Relaxed structures: I4/mmm MoSi2(110) on P4/mmm CoPt(101)

2 cells of MoSi2(110) on 3 of CoPt(101), with [1-11] along [10-1]; the film is strained by +2.4% and +1.3% in the plane and −0.4% along its normal. The learned potential PET-MAD placed the film on the substrate, for up to three pairs of terminations. DFT then relaxed up to 6 Å on each side of the interface, with the rest of the substrate held and the rest of the film rigid, and the same atoms of each slab alone.

The interface (18 Co, 12 Mo, 18 Pt and 24 Si atoms), relaxed in r2SCAN+rVV10:
72
Lattice="0 4.573 0 -8.0157 0 0 0 0 38.4" pbc="T T F"
Co -5.344 1.34 7.175
Co -2.672 1.34 7.175
Co 0 1.34 7.175
Pt -6.68 3.627 7.175
Pt -4.008 3.627 7.175
Pt -1.336 3.627 7.175
Pt -6.68 0.615 9.343
Pt -4.008 0.615 9.343
Pt -1.336 0.615 9.343
Co -5.344 2.901 9.343
Co -2.672 2.901 9.343
Co 0 2.901 9.343
Pt -6.68 2.176 11.511
Pt -4.008 2.176 11.511
Pt -1.336 2.176 11.511
Co -5.344 4.463 11.511
Co -2.672 4.463 11.511
Co 0 4.463 11.511
Co -8.009 1.43 13.672
Co -5.344 1.427 13.673
Co -2.689 1.438 13.679
Pt -6.686 3.719 13.669
Pt -4.011 3.724 13.669
Pt -1.34 3.727 13.671
Pt -6.684 0.684 15.822
Pt -4.006 0.681 15.836
Pt -1.336 0.722 15.838
Co -5.351 2.956 15.81
Co -2.653 2.971 15.82
Co -0.013 2.977 15.837
Co -7.976 4.427 17.928
Co -2.684 4.423 17.914
Pt -6.679 2.236 17.992
Pt -4.02 2.279 17.973
Co -5.362 4.547 18.044
Pt -1.356 2.09 18.175
Si -3.992 3.897 20.049
Si -7.94 1.641 20.119
Si -2.723 1.587 20.126
Si -6.624 3.919 20.057
Mo -5.291 1.617 20.247
Mo -1.275 4.006 20.162
Si -0.64 2.796 22.34
Mo -7.322 0.483 22.375
Si -4.647 0.478 22.378
Si -1.956 0.475 22.363
Si -5.973 2.758 22.369
Mo -3.297 2.773 22.365
Si -7.971 1.608 24.602
Mo -5.303 1.621 24.616
Si -2.642 1.634 24.601
Si -6.655 3.921 24.605
Si -3.959 3.891 24.61
Mo -1.301 3.907 24.615
Mo -7.309 0.476 26.855
Si -4.655 0.495 26.856
Si -1.952 0.459 26.854
Si -5.96 2.745 26.854
Mo -3.301 2.763 26.855
Si -0.647 2.782 26.856
Si -7.968 1.607 29.107
Mo -5.304 1.619 29.066
Si -2.644 1.635 29.107
Si -6.652 3.921 29.107
Si -3.96 3.894 29.107
Mo -1.296 3.906 29.066
Mo -7.304 0.478 31.233
Mo -3.296 2.765 31.233
Si -4.65 0.498 31.317
Si -1.944 0.459 31.317
Si -5.952 2.745 31.317
Si -0.642 2.785 31.317

The strained slab of I4/mmm MoSi2(110) alone (12 Mo and 24 Si atoms), relaxed in r2SCAN+rVV10:
36
Lattice="0 4.573 0 -8.0157 0 0 0 0 25.6" pbc="T T F"
Si -7.936 1.532 7.189
Si -2.696 1.608 7.189
Si -3.928 3.818 7.189
Si -6.704 3.895 7.189
Mo -5.316 1.57 7.266
Mo -1.309 3.857 7.266
Mo -7.321 0.426 9.445
Si -4.663 0.447 9.403
Si -1.962 0.406 9.403
Si -5.97 2.692 9.403
Mo -3.313 2.713 9.445
Si -0.655 2.733 9.403
Si -7.982 1.56 11.672
Mo -5.317 1.57 11.673
Si -2.652 1.579 11.672
Si -3.974 3.847 11.672
Si -6.66 3.865 11.672
Mo -1.309 3.856 11.673
Mo -7.321 0.425 13.915
Si -4.667 0.445 13.917
Si -1.964 0.408 13.914
Si -5.972 2.695 13.914
Mo -3.313 2.712 13.915
Si -0.659 2.731 13.917
Mo -5.316 1.569 16.126
Mo -1.308 3.855 16.126
Si -7.979 1.556 16.167
Si -2.656 1.584 16.167
Si -3.972 3.843 16.167
Si -6.664 3.871 16.167
Mo -7.316 0.428 18.293
Mo -3.308 2.714 18.293
Si -4.662 0.447 18.377
Si -1.956 0.408 18.377
Si -5.964 2.695 18.377
Si -0.654 2.734 18.377
